Relaxed crystal structures

LiMn2FeO4 (Pmn21), relaxed in HSE06:
{"group": "Pmn2_1", "cell": {"a": 6.595, "b": 5.62, "c": 5.242}, "sites": [["Mn", "4b", 0.2485, 0.3243, 0], ["Li", "2a", 0.5, 0.8353, -0.0016], ["Fe", "2a", 0, 0.8308, 0.0005], ["O", "4b", 0.2371, 0.6716, 0.8893], ["O", "2a", 0, 0.1446, 0.8798], ["O", "2a", 0.5, 0.1646, 0.859]]}

LiFeO2 (R-3m), relaxed in r2SCAN:
{"group": "R-3m", "cell": {"a": 2.949, "c": 14.42}, "sites": [["Li", "3a", 0, 0, 0], ["Fe", "3b", 0, 0, 0.5], ["O", "6c", 0, 0, 0.2431]]}

Li6MnFe8O16 (P1), relaxed in r2SCAN:
{"group": "P1", "cell": {"a": 8.213, "b": 7.474, "c": 8.438, "alpha": 61.53, "beta": 53.59, "gamma": 64.83}, "sites": [["Fe", "1a", 0.0215, 0.9785, 0.105], ["Fe", "1a", 0.5315, 0.4819, 0.5976], ["Fe", "1a", 0.2332, 0.2778, 0.6403], ["Fe", "1a", 0.726, 0.7817, 0.1457], ["Fe", "1a", 0.9, 0.1056, 0.4802], ["Fe", "1a", 0.4013, 0.6121, 0.9757], ["Fe", "1a", 0.3658, 0.1492, 0.269], ["Fe", "1a", 0.8561, 0.6516, 0.764], ["Mn", "1a", 0.0979, 0.4063, 0.0226], ["Li", "1a", 0.6081, 0.9016, 0.5184], ["Li", "1a", 0.6359, 0.3501, 0.2382], ["Li", "1a", 0.9806, 0.5255, 0.401], ["Li", "1a", 0.4835, 0.0225, 0.895], ["Li", "1a", 0.7726, 0.231, 0.8527], ["Li", "1a", 0.2713, 0.7335, 0.3551], ["O", "1a", 0.3257, 0.563, 0.8346], ["O", "1a", 0.8194, 0.0937, 0.319], ["O", "1a", 0.3603, 0.082, 0.5099], ["O", "1a", 0.8254, 0.5668, 0.0332], ["O", "1a", 0.1754, 0.7212, 0.1877], ["O", "1a", 0.6768, 0.2203, 0.688], ["O", "1a", 0.4672, 0.9292, 0.1674], ["O", "1a", 0.9712, 0.4236, 0.6691], ["O", "1a", 0.2074, 0.169, 0.9071], ["O", "1a", 0.7105, 0.6667, 0.4063], ["O", "1a", 0.4145, 0.4629, 0.4748], ["O", "1a", 0.8937, 0.9692, 0.9924], ["O", "1a", 0.095, 0.2812, 0.2982], ["O", "1a", 0.5938, 0.7841, 0.7914], ["O", "1a", 0.5309, 0.3486, 0.0821], ["O", "1a", 0.0222, 0.8401, 0.573]]}

Li7Mn2Fe7O16 (P1), relaxed in r2SCAN:
{"group": "P1", "cell": {"a": 8.165, "b": 7.498, "c": 8.422, "alpha": 61.32, "beta": 53.68, "gamma": 64.73}, "sites": [["Fe", "1a", 0.0215, 0.9785, 0.105], ["Fe", "1a", 0.5303, 0.4836, 0.5977], ["Fe", "1a", 0.2323, 0.2788, 0.6362], ["Fe", "1a", 0.7258, 0.7842, 0.1438], ["Fe", "1a", 0.4029, 0.6133, 0.9766], ["Fe", "1a", 0.3589, 0.152, 0.2677], ["Fe", "1a", 0.8605, 0.6531, 0.7637], ["Mn", "1a", 0.1033, 0.403, 0.02], ["Mn", "1a", 0.888, 0.104, 0.4884], ["Li", "1a", 0.6067, 0.9029, 0.5161], ["Li", "1a", 0.6426, 0.3515, 0.2338], ["Li", "1a", 0.149, 0.8633, 0.7225], ["Li", "1a", 0.98, 0.5259, 0.3983], ["Li", "1a", 0.4823, 0.0243, 0.8948], ["Li", "1a", 0.7697, 0.2338, 0.8542], ["Li", "1a", 0.2701, 0.7327, 0.3563], ["O", "1a", 0.3139, 0.5915, 0.8218], ["O", "1a", 0.8099, 0.0868, 0.3176], ["O", "1a", 0.3349, 0.0659, 0.5281], ["O", "1a", 0.8271, 0.5651, 0.0331], ["O", "1a", 0.1779, 0.7205, 0.1887], ["O", "1a", 0.663, 0.2274, 0.7038], ["O", "1a", 0.4668, 0.93, 0.1669], ["O", "1a", 0.9702, 0.4266, 0.6674], ["O", "1a", 0.2058, 0.1665, 0.9064], ["O", "1a", 0.71, 0.671, 0.4026], ["O", "1a", 0.4164, 0.4578, 0.4721], ["O", "1a", 0.9169, 0.9567, 0.9685], ["O", "1a", 0.0982, 0.2912, 0.2878], ["O", "1a", 0.5944, 0.7857, 0.7904], ["O", "1a", 0.5297, 0.3486, 0.0843], ["O", "1a", 0.0394, 0.8343, 0.5882]]}

Li3Mn2Fe3O8 (P1), relaxed in r2SCAN:
{"group": "P1", "cell": {"a": 5.514, "b": 6.435, "c": 5.157, "alpha": 90.02, "beta": 90.2, "gamma": 90.01}, "sites": [["Fe", "1a", 0.0835, 0.1265, 0], ["Fe", "1a", 0.9324, 0.8667, 0.5039], ["Fe", "1a", 0.5969, 0.3808, 0.0047], ["Mn", "1a", 0.4343, 0.123, 0.5024], ["Mn", "1a", 0.4196, 0.6258, 0.5102], ["Li", "1a", 0.5972, 0.868, 1.0038], ["Li", "1a", 0.9281, 0.3805, 0.4982], ["Li", "1a", 0.0959, 0.6245, 1.0035], ["O", "1a", 0.4152, 0.138, 0.898], ["O", "1a", 0.6116, 0.8728, 0.387], ["O", "1a", 0.9187, 0.3612, 0.8889], ["O", "1a", 0.0878, 0.6316, 0.3859], ["O", "1a", 0.086, 0.1129, 0.3691], ["O", "1a", 0.9374, 0.8891, 0.8693], ["O", "1a", 0.5941, 0.3757, 0.3676], ["O", "1a", 0.4384, 0.6157, 0.8884]]}

Li3Mn2Fe3O8 (Pc), relaxed in r2SCAN:
{"group": "Pn", "cell": {"a": 6.431, "b": 11.026, "c": 5.151, "beta": 89.99}, "sites": [["Mn", "2a", 0.25, 0.9119, 0], ["Mn", "2a", 0.7524, 0.9124, -0.0005], ["Fe", "2a", 0.0013, 0.1721, -0.0016], ["Li", "2a", 0.5007, 0.1741, -0.0051], ["Fe", "2a", 0.2476, 0.4169, -0.0084], ["Li", "2a", 0.7494, 0.4166, -0.0133], ["Fe", "2a", -0.0003, 0.6597, -0.0075], ["Li", "2a", 0.4997, 0.6583, -0.0106], ["O", "2a", 0.26, 0.9125, 0.3891], ["O", "2a", 0.7416, 0.9143, 0.3888], ["O", "2a", 0.0009, 0.1716, 0.3627], ["O", "2a", 0.5018, 0.1793, 0.3784], ["O", "2a", 0.2617, 0.4148, 0.3542], ["O", "2a", 0.7377, 0.4224, 0.379], ["O", "2a", 0.9861, 0.6586, 0.3567], ["O", "2a", 0.5107, 0.6676, 0.3808]]}

Li3Mn2Fe3O8 (P2), relaxed in r2SCAN:
{"group": "P2", "cell": {"a": 5.865, "b": 5.915, "c": 8.532, "beta": 90.38}, "sites": [["Li", "1a", 0, 0, 0], ["Li", "1c", 0.5, 0.494, 0], ["Li", "2e", 0.2491, 0.7447, 0.2348], ["Li", "2e", 0.2559, 0.2549, 0.7669], ["Mn", "1b", 0, 0.4985, 0.5], ["Mn", "1b", 0, 0.9978, 0.5], ["Mn", "1d", 0.5, 0.5, 0.5], ["Mn", "1d", 0.5, 0.9986, 0.5], ["Fe", "1a", 0, 0.5028, 0], ["Fe", "1c", 0.5, 0.9944, 0], ["Fe", "2e", 0.2363, 0.2381, 0.2404], ["Fe", "2e", 0.2552, 0.7599, 0.7603], ["O", "2e", 0.0003, 0.4969, 0.2382], ["O", "2e", 0.0016, 0.0009, 0.7464], ["O", "2e", 0.2498, 0.7412, 0.9916], ["O", "2e", 0.2521, 0.2547, 0.4815], ["O", "2e", 0.2526, 0.2522, 0.0106], ["O", "2e", 0.2528, 0.7467, 0.5175], ["O", "2e", 0.4945, 0.9993, 0.2423], ["O", "2e", 0.4989, 0.5019, 0.7251]]}
